Relaxed surfaces of RbCaPS4 (P21/m)

Miller indices refer to the conventional cell with roughly a = 6.5 Å, b = 6.5 Å, c = 9.1 Å, beta = 108.0°. A slab's termination, or an adsorbate's site, needn't be the most stable one. Unless it was free, the lattice is the bulk crystal's, which may come from another functional.

A (001) slab (4 Ca, 4 P, 4 Rb and 16 S atoms), relaxed in r2SCAN with the first 10 atoms held:
28
Lattice="6.4698 0 0 0 6.6909 0 0 0 31.7309" pbc="T T F"
P 5.123 5.018 13.111
S 6.322 3.391 13.456
S 6.322 6.646 13.456
S 3.503 5.018 14.349
Rb 3.986 1.673 15.292
Rb 0.671 5.018 16.439
S 1.153 1.673 17.382
S 4.804 0.045 18.274
S 4.804 3.3 18.274
P 6.003 1.673 18.62
Rb 3.513 5.018 8.183
S 3.918 1.673 8.851
S 1.096 0.036 9.761
S 1.096 3.31 9.761
P 2.288 1.673 10.081
Ca 5.578 1.673 11.182
S 4.56 5.018 11.157
S 2.865 1.673 12.043
Ca 1.84 5.018 12.017
Ca 2.817 1.673 19.714
S 1.792 5.018 19.687
Ca 5.549 5.018 20.549
S 0.097 1.673 20.574
P 2.369 5.018 21.65
S 3.56 3.381 21.97
S 3.56 6.655 21.97
S 0.739 5.018 22.88
Rb 1.144 1.673 23.548

A (011) slab (4 Ca, 4 P, 4 Rb and 16 S atoms), relaxed in r2SCAN with the first 14 atoms held:
28
Lattice="6.4698 0 0 2.761 10.8091 0 0 0 24.4928" pbc="T T F"
S 6.264 0.963 9.994
P 5.055 6.347 10.01
S 2.613 2.672 10.72
Ca 1.858 5.492 10.684
S 3.856 7.626 11.075
S 5.62 4.809 11.223
Rb 6.192 10.131 11.288
Rb 6.747 2.294 13.205
S 7.319 7.616 13.27
S 2.613 4.799 13.418
Ca 4.612 6.933 13.809
S 3.856 9.753 13.773
S 3.914 0.653 14.499
P 7.884 6.078 14.483
S 2.677 0.734 8.119
S 7.268 3.522 8.065
Rb 3.208 9.012 8.078
S 3.845 5.63 8.511
Ca 4.68 2.965 8.919
P 1.435 1.95 9.175
S 6.671 7.335 9.278
S 6.269 5.09 15.215
P 5.035 10.476 15.318
Ca 8.26 9.46 15.574
S 2.625 6.795 15.982
S 1.032 0.882 16.374
Rb 3.262 3.413 16.415
S 5.671 8.904 16.428

A (010) slab (4 Ca, 4 P, 4 Rb and 16 S atoms), relaxed in r2SCAN with the first 12 atoms held:
28
Lattice="6.4698 0 0 2.761 8.4893 0 0 0 29.1914" pbc="T T F"
Ca 1.858 0.401 12.923
P 5.055 1.49 12.923
S 6.675 2.728 12.923
Rb 3.038 4.818 12.923
S 8.381 8.021 12.923
S 3.856 1.836 14.551
S 5.374 6.654 14.641
S 0.849 0.469 16.268
Rb 6.192 3.671 16.268
S 2.555 5.761 16.268
P 4.175 6.999 16.268
Ca 7.373 8.088 16.268
S 5.703 6.949 8.109
S 2.826 5.721 9.442
Rb 6.164 3.779 9.503
P 4.361 7.067 9.605
S 0.865 0.482 9.829
Ca 7.568 7.823 10.083
S 3.879 1.815 11.268
S 5.387 6.602 11.357
S 3.844 1.887 17.835
S 5.352 6.675 17.923
Ca 1.663 0.666 19.108
S 8.366 8.007 19.363
P 4.87 1.423 19.586
S 6.405 2.768 19.749
Rb 3.067 4.71 19.689
S 3.527 1.541 21.083

A (012) slab (6 Ca, 6 P, 6 Rb and 24 S atoms), relaxed in r2SCAN with the first 16 atoms held:
42
Lattice="6.4698 0 0 2.761 15.8474 0 0 0 26.1202" pbc="T T F"
S 2.613 10.278 11.002
S 1.095 2.124 11.534
S 3.914 3.976 11.652
S 7.319 15.788 11.768
Ca 4.612 15.322 12.503
Rb 3.431 7.306 12.649
P 2.294 3.313 12.698
S 2.613 13.18 12.842
S 1.095 4.872 13.278
P 7.884 14.739 13.422
Rb 6.747 10.746 13.472
Ca 5.567 2.73 13.617
S 2.859 2.264 14.352
S 6.264 14.076 14.468
S 6.322 0.081 14.586
S 7.565 7.774 15.118
S 3.881 12.265 7.897
S 6.661 14.167 8.054
S 7.351 10.163 8.178
P 5.043 13.483 9.046
Rb 3.466 1.345 9.149
S 2.868 7.612 9.138
Ca 4.79 9.996 9.273
P 8.023 9.053 9.73
S 3.819 15.004 9.71
Ca 8.314 12.805 9.853
Rb 7.123 5.259 10.004
S 5.625 12.433 10.745
S 6.438 8.288 10.813
S 3.74 9.764 15.307
S 4.554 5.619 15.375
Rb 3.056 12.793 16.116
Ca 1.864 5.247 16.267
S 6.36 3.048 16.41
P 2.156 8.999 16.391
Ca 5.389 8.056 16.848
Rb 3.952 0.859 16.971
S 7.311 10.44 16.982
P 5.136 4.569 17.075
S 2.828 7.889 17.943
S 3.518 3.885 18.066
S 6.298 5.787 18.223
